Relaxed crystal structures

Li2HgGa (F-43m), relaxed in r2SCAN:
{"group": "F-43m", "cell": {"a": 6.384}, "sites": [["Li", "4a", 0, 0, 0], ["Li", "4c", 0.25, 0.25, 0.25], ["Hg", "4b", 0.5, 0.5, 0.5], ["Ga", "4d", 0.75, 0.75, 0.75]]}

LiMg2Ga (Fm-3m), relaxed in r2SCAN:
{"group": "Fm-3m", "cell": {"a": 6.616}, "sites": [["Ga", "4a", 0, 0, 0], ["Li", "4b", 0.5, 0.5, 0.5], ["Mg", "8c", 0.25, 0.25, 0.25]]}

LiMg2Ga (Fm-3m), relaxed in PBE:
{"group": "Fm-3m", "cell": {"a": 6.678}, "sites": [["Ga", "4a", 0, 0, 0], ["Li", "4b", 0.5, 0.5, 0.5], ["Mg", "8c", 0.25, 0.25, 0.25]]}

Mg2HgGa (Fm-3m), relaxed in r2SCAN:
{"group": "Fm-3m", "cell": {"a": 6.798}, "sites": [["Ga", "4a", 0, 0, 0], ["Hg", "4b", 0.5, 0.5, 0.5], ["Mg", "8c", 0.25, 0.25, 0.25]]}

Mg2AgGa (Fm-3m), relaxed in r2SCAN:
{"group": "Fm-3m", "cell": {"a": 6.638}, "sites": [["Ga", "4a", 0, 0, 0], ["Ag", "4b", 0.5, 0.5, 0.5], ["Mg", "8c", 0.25, 0.25, 0.25]]}

LiIn2Ga (P4/mmm), relaxed in r2SCAN:
{"group": "P4/mmm", "cell": {"a": 4.393, "c": 4.277}, "sites": [["Li", "1a", 0, 0, 0], ["Ga", "1c", 0.5, 0.5, 0], ["In", "2e", 0, 0.5, 0.5]]}

LiCd2Ga (Fm-3m), relaxed in r2SCAN:
{"group": "Fm-3m", "cell": {"a": 6.681}, "sites": [["Ga", "4a", 0, 0, 0], ["Li", "4b", 0.5, 0.5, 0.5], ["Cd", "8c", 0.25, 0.25, 0.25]]}

LiMg2Ga (P63/mmc), relaxed in r2SCAN:
{"group": "P6_3/mmc", "cell": {"a": 4.642, "c": 8.332}, "sites": [["Ga", "2c", "1/3", "2/3", 0.25], ["Li", "2b", 0, 0, 0.25], ["Mg", "4f", "1/3", "2/3", 0.5823]]}
